Relaxed structures from a DFT study of interstitial H in HfO2 (Pca21)

They can include metastable forms, forms that only their symmetry keeps from distorting, and reference structures, such as a clean host or a free molecule. Many lattices were held, and may come from another functional. Learned potentials proposed many of the starting structures, and made any amorphous part.

A supercell with the defect (1 H, 32 Hf and 64 O atoms, charge +1), relaxed in r2SCAN:
97
Lattice="10.4922 0 0 0 5.0301 10.1176 5.2461 -10.0602 0" pbc="T T T"
Hf 10.655 -8.898 0.005
Hf 8.041 -6.204 0.004
Hf 2.797 -1.169 0.008
O 11.875 -5.259 1.233
O 4.012 -4.839 1.248
O 6.636 -5.233 1.262
O 9.265 -4.835 1.275
O 1.39 -0.2 1.265
O 6.64 -0.204 1.259
O 4.016 0.184 1.27
O 9.261 0.197 1.258
O 5.938 -7.904 1.833
O 11.183 -7.911 1.834
O 8.566 -7.191 1.831
O 13.81 -7.185 1.82
O 5.94 -2.877 1.828
O 3.32 -2.168 1.836
O 8.576 -2.164 1.825
O 11.202 -2.884 1.851
Hf 12.948 -3.915 2.411
Hf 5.074 -6.208 2.529
Hf 10.318 -6.208 2.539
Hf 7.693 -3.864 2.524
Hf 5.081 -1.178 2.536
Hf 10.322 -1.17 2.521
Hf 2.449 1.171 2.515
Hf 7.699 1.162 2.515
O 6.46 -5.226 3.793
O 11.709 -5.174 3.776
O 3.813 -4.79 3.794
O 9.068 -4.841 3.806
O 1.264 -0.233 3.803
O 6.492 -0.2 3.79
O 3.887 0.248 3.789
O 9.117 0.198 3.79
O 12.428 -7.892 4.337
O 9.81 -7.165 4.378
O 15.049 -7.172 4.358
O 7.189 -2.862 4.351
O 12.508 -2.894 4.436
O 9.852 -2.167 4.356
O 4.537 -2.139 4.383
O 1.931 2.142 4.354
H 13.241 -3.446 4.761
Hf 8.026 -6.219 5.068
Hf 13.289 -6.212 5.063
Hf 10.587 -3.904 5.088
Hf 5.456 -3.846 5.064
Hf 8.06 -1.164 5.061
Hf 2.849 -1.016 5.096
Hf 5.453 1.189 5.051
Hf 10.666 1.174 5.063
O 6.644 -5.216 6.324
O 11.89 -5.214 6.308
O 9.257 -4.846 6.337
O 14.504 -4.803 6.307
O 6.658 -0.192 6.315
O 11.898 -0.165 6.335
O 4.035 0.227 6.324
O 9.278 0.196 6.326
O 5.951 -2.867 6.888
O 11.18 -2.876 6.883
O 8.572 -2.168 6.874
O 3.312 -2.14 6.879
O 0.694 2.177 6.884
O 5.955 2.164 6.881
O 3.313 2.877 6.899
O 8.565 2.879 6.876
Hf 10.323 -6.212 7.602
Hf 15.558 -6.184 7.583
Hf 7.696 -3.857 7.606
Hf 12.934 -3.85 7.602
Hf 5.081 -1.172 7.59
Hf 10.322 -1.179 7.595
Hf 2.44 1.195 7.623
Hf 7.704 1.169 7.591
O 11.716 -5.229 8.849
O 14.337 -4.833 8.848
O 6.475 -0.199 8.847
O 11.708 -0.193 8.849
O 3.85 0.192 8.846
O 6.469 -5.232 8.854
O 9.093 -4.836 8.86
O 9.09 0.194 8.858
O 7.17 -2.876 9.425
O 12.41 -2.878 9.415
O 4.55 -2.167 9.402
O 9.791 -2.163 9.413
O 1.924 2.146 9.45
O 7.171 2.157 9.413
O 4.544 2.864 9.412
O 9.794 2.871 9.406
Hf 5.414 -3.867 10.115
Hf 13.29 -1.189 10.094
Hf 5.427 1.167 10.11
Hf 10.64 1.165 10.114
Hf 8.041 3.859 10.116

A supercell with the defect (1 H, 32 Hf and 64 O atoms, charge +1), relaxed in HSE06:
97
Lattice="10.4922 0 0 0 5.0301 10.1176 5.2461 -10.0602 0" pbc="T T T"
Hf 5.413 -8.893 0.006
Hf 10.654 -8.894 0.012
Hf 8.04 -6.207 0.012
Hf 5.426 -3.858 0.001
Hf 10.638 -3.861 0.003
Hf 2.796 -1.172 0.017
Hf 8.04 -1.175 0.005
O 11.888 -5.248 1.233
O 6.647 -5.222 1.266
O 4.02 -4.847 1.255
O 9.276 -4.846 1.28
O 1.401 -0.189 1.27
O 6.652 -0.192 1.263
O 4.028 0.173 1.274
O 9.273 0.187 1.263
O 5.947 -7.893 1.821
O 11.193 -7.9 1.822
O 8.575 -7.203 1.818
O 13.82 -7.197 1.807
O 5.95 -2.865 1.816
O 11.212 -2.874 1.839
O 3.329 -2.18 1.823
O 8.586 -2.175 1.812
Hf 12.951 -3.916 2.413
Hf 5.074 -6.212 2.538
Hf 10.317 -6.213 2.546
Hf 7.694 -3.86 2.532
Hf 5.082 -1.181 2.544
Hf 10.322 -1.174 2.528
Hf 2.45 1.175 2.524
Hf 7.7 1.166 2.523
O 6.447 -5.214 3.797
O 11.695 -5.164 3.777
O 9.056 -4.852 3.812
O 3.799 -4.802 3.799
O 1.255 -0.224 3.81
O 6.482 -0.189 3.793
O 3.877 0.239 3.795
O 9.107 0.187 3.795
O 12.418 -7.881 4.325
O 15.04 -7.184 4.345
O 7.181 -2.851 4.34
O 9.844 -2.18 4.343
O 1.921 2.154 4.341
O 9.8 -7.177 4.366
O 12.508 -2.891 4.429
O 4.532 -2.149 4.372
H 13.236 -3.442 4.756
Hf 8.026 -6.222 5.077
Hf 13.289 -6.216 5.071
Hf 10.586 -3.903 5.095
Hf 5.456 -3.841 5.073
Hf 8.06 -1.167 5.069
Hf 2.85 -1.019 5.105
Hf 5.453 1.192 5.057
Hf 10.668 1.177 5.071
O 6.657 -5.204 6.328
O 11.902 -5.203 6.31
O 9.269 -4.858 6.342
O 14.517 -4.815 6.311
O 6.672 -0.18 6.319
O 11.913 -0.151 6.339
O 4.049 0.213 6.327
O 9.292 0.184 6.33
O 5.96 -2.855 6.878
O 11.188 -2.865 6.871
O 3.321 -2.151 6.869
O 8.581 -2.18 6.862
O 0.703 2.19 6.871
O 5.964 2.175 6.869
O 3.322 2.865 6.887
O 8.575 2.868 6.864
Hf 10.322 -6.217 7.61
Hf 15.559 -6.188 7.591
Hf 7.696 -3.853 7.614
Hf 12.934 -3.846 7.606
Hf 5.081 -1.176 7.599
Hf 10.322 -1.184 7.603
Hf 2.44 1.2 7.632
Hf 7.704 1.173 7.598
O 6.456 -5.22 8.859
O 11.702 -5.217 8.852
O 9.08 -4.847 8.865
O 14.323 -4.844 8.852
O 6.461 -0.187 8.851
O 11.694 -0.181 8.852
O 3.836 0.181 8.851
O 9.077 0.184 8.863
O 7.16 -2.863 9.412
O 12.399 -2.866 9.401
O 4.54 -2.178 9.391
O 9.78 -2.175 9.401
O 1.913 2.159 9.437
O 7.16 2.169 9.401
O 4.534 2.852 9.4
O 9.784 2.86 9.394
Hf 13.289 -1.194 10.1

A supercell with the defect (1 H, 32 Hf and 64 O atoms, charge +1), relaxed in PBEsol:
97
Lattice="10.4922 0 0 0 5.0301 10.1176 5.2461 -10.0602 0" pbc="T T T"
Hf 10.656 -8.899 0.003
Hf 8.042 -6.203 0.003
Hf 2.798 -1.168 0.006
O 11.871 -5.262 1.236
O 6.634 -5.235 1.267
O 4.011 -4.839 1.254
O 9.263 -4.834 1.279
O 1.388 -0.201 1.27
O 6.637 -0.206 1.264
O 4.014 0.185 1.274
O 9.259 0.199 1.263
O 5.938 -7.905 1.83
O 11.183 -7.913 1.832
O 8.566 -7.19 1.829
O 13.81 -7.183 1.819
O 5.94 -2.879 1.826
O 11.2 -2.885 1.847
O 3.32 -2.167 1.833
O 8.576 -2.162 1.822
Hf 12.943 -3.915 2.407
Hf 5.072 -6.208 2.528
Hf 10.316 -6.208 2.537
Hf 7.692 -3.865 2.522
Hf 5.078 -1.177 2.534
Hf 10.32 -1.168 2.519
Hf 2.447 1.17 2.514
Hf 7.696 1.161 2.513
O 6.46 -5.227 3.798
O 11.711 -5.177 3.78
O 3.81 -4.782 3.804
O 9.069 -4.839 3.81
O 1.263 -0.233 3.808
O 6.493 -0.202 3.794
O 9.118 0.2 3.795
O 3.888 0.25 3.793
O 12.427 -7.894 4.334
O 7.189 -2.863 4.349
O 9.809 -7.164 4.376
O 15.048 -7.169 4.356
O 12.512 -2.899 4.433
O 9.852 -2.165 4.354
O 4.536 -2.137 4.383
O 1.93 2.141 4.351
H 13.269 -3.462 4.737
Hf 5.453 1.187 5.049
Hf 8.028 -6.217 5.067
Hf 13.288 -6.212 5.061
Hf 10.591 -3.904 5.085
Hf 5.458 -3.845 5.064
Hf 8.062 -1.163 5.059
Hf 2.848 -1.017 5.094
Hf 10.668 1.174 5.061
O 6.644 -5.216 6.329
O 11.889 -5.216 6.313
O 9.257 -4.844 6.341
O 14.503 -4.801 6.313
O 6.656 -0.194 6.32
O 11.895 -0.167 6.34
O 4.033 0.229 6.33
O 9.277 0.198 6.33
O 5.952 -2.868 6.887
O 11.18 -2.877 6.881
O 8.572 -2.166 6.872
O 3.313 -2.138 6.878
O 0.694 2.177 6.881
O 5.955 2.163 6.878
O 3.313 2.88 6.897
O 8.565 2.881 6.874
Hf 10.322 -6.211 7.599
Hf 15.557 -6.183 7.581
Hf 7.695 -3.856 7.604
Hf 12.933 -3.85 7.598
Hf 5.079 -1.17 7.588
Hf 10.321 -1.178 7.593
Hf 2.439 1.195 7.621
Hf 7.703 1.169 7.589
O 6.47 -5.234 8.859
O 11.717 -5.23 8.854
O 9.095 -4.834 8.864
O 14.337 -4.831 8.853
O 6.476 -0.201 8.852
O 11.709 -0.194 8.854
O 3.851 0.194 8.851
O 9.09 0.196 8.862
O 7.17 -2.877 9.423
O 12.409 -2.88 9.413
O 4.55 -2.165 9.4
O 9.79 -2.162 9.411
O 1.923 2.145 9.448
O 7.17 2.156 9.411
O 4.544 2.865 9.41
O 9.793 2.872 9.403
Hf 5.414 -3.868 10.113
Hf 13.291 -1.188 10.092
Hf 5.428 1.167 10.108
Hf 10.64 1.164 10.111
Hf 8.042 3.859 10.113

A supercell with the defect (1 H, 32 Hf and 64 O atoms, charge +1), relaxed in RPBE:
97
Lattice="10.4922 0 0 0 5.0301 10.1176 5.2461 -10.0602 0" pbc="T T T"
O 11.858 -5.275 1.227
O 4 -4.827 1.238
O 6.621 -5.25 1.254
O 9.25 -4.82 1.266
O 1.374 -0.216 1.256
O 6.623 -0.222 1.253
O 4 0.199 1.261
O 9.246 0.213 1.251
O 13.792 -7.165 1.842
O 5.921 -2.898 1.847
O 8.558 -2.144 1.844
O 5.92 -7.924 1.852
O 11.166 -7.931 1.854
O 8.55 -7.171 1.852
O 11.182 -2.903 1.868
O 3.302 -2.148 1.857
Hf 12.945 -3.914 2.401
Hf 5.073 -6.205 2.519
Hf 10.318 -6.205 2.529
Hf 7.692 -3.867 2.511
Hf 5.079 -1.175 2.525
Hf 10.321 -1.167 2.51
Hf 2.447 1.168 2.504
Hf 7.697 1.159 2.504
O 6.477 -5.242 3.786
O 11.729 -5.189 3.772
O 3.831 -4.771 3.785
O 9.084 -4.826 3.796
O 1.276 -0.245 3.793
O 6.506 -0.217 3.783
O 9.131 0.214 3.782
O 3.903 0.264 3.78
O 15.066 -7.15 4.379
O 9.828 -7.143 4.4
O 7.205 -2.881 4.368
O 12.518 -2.905 4.448
O 4.55 -2.121 4.402
O 9.867 -2.146 4.376
O 1.949 2.121 4.374
O 7.2 2.148 4.355
H 13.26 -3.461 4.766
Hf 8.061 -1.161 5.049
Hf 5.454 1.186 5.041
Hf 8.027 -6.215 5.057
Hf 13.288 -6.208 5.05
Hf 10.589 -3.905 5.076
Hf 5.457 -3.849 5.052
Hf 2.849 -1.011 5.083
Hf 10.666 1.172 5.051
O 6.626 -5.232 6.316
O 11.873 -5.23 6.303
O 9.239 -4.828 6.328
O 14.484 -4.783 6.298
O 6.64 -0.209 6.308
O 11.878 -0.183 6.327
O 4.017 0.249 6.319
O 9.261 0.213 6.317
O 5.933 -2.887 6.906
O 11.164 -2.895 6.901
O 3.294 -2.119 6.898
O 8.554 -2.147 6.894
O 5.938 2.144 6.901
O 0.676 2.157 6.904
O 3.295 2.899 6.92
O 8.547 2.9 6.894
Hf 10.323 -6.208 7.589
Hf 15.557 -6.181 7.571
Hf 7.694 -3.859 7.595
Hf 12.933 -3.851 7.593
Hf 5.079 -1.168 7.578
Hf 10.321 -1.175 7.583
Hf 2.439 1.192 7.612
Hf 7.704 1.167 7.579
O 6.486 -5.25 8.846
O 11.732 -5.245 8.843
O 14.353 -4.818 8.84
O 6.492 -0.217 8.839
O 11.726 -0.21 8.842
O 3.868 0.208 8.838
O 9.107 0.209 8.848
O 9.11 -4.82 8.851
O 7.188 -2.897 9.445
O 12.428 -2.899 9.437
O 4.568 -2.148 9.42
O 9.809 -2.145 9.432
O 7.191 2.136 9.433
O 4.563 2.884 9.431
O 9.812 2.89 9.424
O 1.944 2.124 9.472
Hf 5.415 -3.871 10.104
Hf 10.656 -3.871 10.112
Hf 8.043 -1.171 10.111
Hf 13.292 -1.185 10.083
Hf 5.429 1.164 10.097
Hf 10.642 1.163 10.103
Hf 2.798 3.863 10.114
Hf 8.042 3.861 10.105
